Relaxed structures: Pnma GeS(100) on Fm-3m LiCl(100)

4 cells of GeS(100) on 5 of LiCl(100), with [010] along [011]; the film is strained by +1.9% and −0.2% in the plane and −0.2% along its normal. The learned potential PET-MAD placed the film on the substrate, for up to three pairs of terminations. DFT then relaxed up to 6 Å on each side of the interface, with the rest of the substrate held and the rest of the film rigid, and the same atoms of each slab alone.

The interface (40 Cl, 40 Ge, 40 Li and 40 S atoms), relaxed in r2SCAN+rVV10:
160
Lattice="3.5939 0 0 0 17.9696 0 0 0 60.48" pbc="T T F"
Cl 0.003 3.591 7.781
Cl 0.003 7.185 7.781
Cl 0.003 10.779 7.781
Cl 0.003 14.373 7.781
Cl 0.003 17.967 7.781
Li 1.8 1.8 7.957
Li 1.8 5.394 7.957
Li 1.8 8.988 7.957
Li 1.8 12.582 7.957
Li 1.8 16.176 7.957
Li 0.009 0.006 10.322
Li 0.009 3.6 10.322
Li 0.009 7.194 10.322
Li 0.009 10.788 10.322
Li 0.009 14.382 10.322
Cl 1.797 1.794 10.387
Cl 1.797 5.388 10.387
Cl 1.797 8.982 10.387
Cl 1.797 12.576 10.387
Cl 1.797 16.17 10.387
Cl 0 0 12.906
Li 1.797 1.797 12.906
Cl 0 3.594 12.906
Li 1.797 5.391 12.906
Cl 0 7.188 12.906
Li 1.797 8.985 12.906
Cl 0 10.782 12.906
Li 1.797 12.579 12.906
Cl 0 14.376 12.906
Li 1.797 16.173 12.906
Li 0 0 15.447
Cl 1.797 1.797 15.447
Li 0 3.594 15.447
Cl 1.797 5.391 15.447
Li 0 7.188 15.447
Cl 1.797 8.985 15.447
Li 0 10.782 15.447
Cl 1.797 12.579 15.447
Li 0 14.376 15.447
Cl 1.797 16.173 15.447
Cl 0 0 17.989
Li 1.797 1.797 17.989
Cl 0 3.594 17.989
Li 1.797 5.391 17.989
Cl 0 7.188 17.989
Li 1.797 8.985 17.989
Cl 0 10.782 17.989
Li 1.797 12.579 17.989
Cl 0 14.376 17.989
Li 1.797 16.173 17.989
Li 0 0 20.53
Cl 1.797 1.797 20.53
Li 0 3.594 20.53
Cl 1.797 5.391 20.53
Li 0 7.188 20.53
Cl 1.797 8.985 20.53
Li 0 10.782 20.53
Cl 1.797 12.579 20.53
Li 0 14.376 20.53
Cl 1.797 16.173 20.53
Cl 0 10.786 23.034
Cl 0 14.379 23.05
Li 1.796 1.804 23.125
Cl 0 3.594 23.069
Li 1.796 5.395 23.122
Cl 0 7.189 23.051
Li 1.797 8.982 23.103
Li 1.797 12.578 23.099
Li 1.797 16.176 23.116
Cl 0 17.968 23.069
Li 3.593 3.619 25.54
Li 3.593 7.231 25.508
Li 3.593 10.785 25.459
Li 3.593 14.335 25.486
Li 3.593 17.952 25.528
Cl 1.796 5.41 25.645
Cl 1.797 9.005 25.613
Cl 1.797 12.572 25.617
Cl 1.797 1.793 25.652
Cl 1.797 16.153 25.652
Ge 0.003 2.465 28.879
Ge 0.003 6.897 28.866
Ge 0.003 11.43 28.879
Ge 0.002 15.983 28.888
S 1.799 14.366 29.133
S 1.8 0.865 29.163
S 1.8 5.318 29.203
S 1.8 9.835 29.18
S 0.002 3.08 31.212
S 0.002 7.577 31.174
S 0.001 12.098 31.185
S 0.001 16.581 31.223
Ge 1.798 0.218 31.512
Ge 1.8 4.679 31.539
Ge 1.799 9.177 31.5
Ge 1.798 13.705 31.468
Ge 0.003 1.352 34.163
Ge 0.003 5.844 34.163
Ge 0.003 10.337 34.163
Ge 0.003 14.829 34.163
S 1.798 2.952 34.457
S 1.798 7.444 34.457
S 1.798 11.937 34.457
S 1.798 16.429 34.457
S 3.59 0.706 36.516
S 3.59 5.199 36.516
S 3.59 9.691 36.516
S 3.59 14.184 36.516
Ge 1.79 3.596 36.807
Ge 1.79 8.089 36.807
Ge 1.79 12.581 36.807
Ge 1.79 17.073 36.807
Ge 3.589 2.464 39.409
Ge 3.589 6.957 39.409
Ge 3.589 11.449 39.409
Ge 3.589 15.941 39.409
S 1.794 0.862 39.708
S 1.794 5.354 39.708
S 1.794 9.847 39.708
S 1.794 14.339 39.708
S 3.585 3.107 41.76
S 3.585 7.599 41.76
S 3.585 12.092 41.76
S 3.585 16.584 41.76
Ge 1.792 0.218 42.058
Ge 1.792 4.71 42.058
Ge 1.792 9.203 42.058
Ge 1.792 13.695 42.058
Ge 0.003 1.352 44.664
Ge 0.003 5.844 44.664
Ge 0.003 10.337 44.664
Ge 0.003 14.829 44.664
S 1.798 2.952 44.958
S 1.798 7.444 44.958
S 1.798 11.937 44.958
S 1.798 16.429 44.958
S 3.59 0.706 47.017
S 3.59 5.199 47.017
S 3.59 9.691 47.017
S 3.59 14.184 47.017
Ge 1.79 3.596 47.308
Ge 1.79 8.089 47.308
Ge 1.79 12.581 47.308
Ge 1.79 17.073 47.308
Ge 3.59 2.514 50.014
Ge 3.59 7.007 50.014
Ge 3.59 11.499 50.014
Ge 3.59 15.991 50.014
S 1.794 0.916 50.325
S 1.794 5.409 50.325
S 1.794 9.901 50.325
S 1.794 14.394 50.325
S 3.591 3.179 52.335
S 3.591 7.671 52.335
S 3.591 12.164 52.335
S 3.591 16.656 52.335
Ge 1.794 0.286 52.653
Ge 1.794 4.778 52.653
Ge 1.794 9.271 52.653
Ge 1.794 13.763 52.653

The strained slab of Pnma GeS(100) alone (40 Ge and 40 S atoms), relaxed in r2SCAN+rVV10:
80
Lattice="3.5939 0 0 0 17.9696 0 0 0 38.4" pbc="T T F"
Ge 0 2.446 7.319
Ge 0.002 6.939 7.316
Ge 0 11.431 7.317
Ge 0.001 15.924 7.316
S 1.797 0.848 7.609
S 1.799 5.34 7.607
S 1.797 9.832 7.607
S 1.798 14.327 7.607
S 0.001 3.08 9.646
S 0.002 7.573 9.644
S 0 12.065 9.645
S 0.001 16.557 9.643
Ge 1.798 0.189 9.942
Ge 1.798 4.682 9.941
Ge 1.799 9.175 9.941
Ge 1.797 13.666 9.939
Ge 0.004 1.289 12.626
Ge 0.004 5.782 12.626
Ge 0.004 10.274 12.626
Ge 0.004 14.767 12.626
S 1.8 2.889 12.92
S 1.8 7.382 12.92
S 1.8 11.874 12.92
S 1.8 16.367 12.92
S 3.591 0.644 14.979
S 3.591 5.136 14.979
S 3.591 9.629 14.979
S 3.591 14.121 14.979
Ge 1.791 3.534 15.27
Ge 1.791 8.026 15.27
Ge 1.791 12.518 15.27
Ge 1.791 17.011 15.27
Ge 3.59 2.401 17.872
Ge 3.59 6.894 17.872
Ge 3.59 11.386 17.872
Ge 3.59 15.879 17.872
S 1.795 0.799 18.172
S 1.795 5.292 18.172
S 1.795 9.784 18.172
S 1.795 14.277 18.172
S 3.587 3.044 20.223
S 3.587 7.537 20.223
S 3.587 12.029 20.223
S 3.587 16.521 20.223
Ge 1.794 0.155 20.521
Ge 1.794 4.648 20.521
Ge 1.794 9.14 20.521
Ge 1.794 13.633 20.521
Ge 0.004 1.289 23.127
Ge 0.004 5.782 23.127
Ge 0.004 10.274 23.127
Ge 0.004 14.767 23.127
S 1.8 2.889 23.421
S 1.8 7.382 23.421
S 1.8 11.874 23.421
S 1.8 16.367 23.421
S 3.591 0.644 25.48
S 3.591 5.136 25.48
S 3.591 9.629 25.48
S 3.591 14.121 25.48
Ge 1.791 3.534 25.771
Ge 1.791 8.026 25.771
Ge 1.791 12.518 25.771
Ge 1.791 17.011 25.771
Ge 3.591 2.452 28.477
Ge 3.591 6.944 28.477
Ge 3.591 11.436 28.477
Ge 3.591 15.929 28.477
S 1.795 0.854 28.788
S 1.795 5.346 28.788
S 1.795 9.839 28.788
S 1.795 14.331 28.788
S 3.592 3.116 30.798
S 3.592 7.609 30.798
S 3.592 12.101 30.798
S 3.592 16.594 30.798
Ge 1.795 0.223 31.116
Ge 1.795 4.716 31.116
Ge 1.795 9.208 31.116
Ge 1.795 13.701 31.116
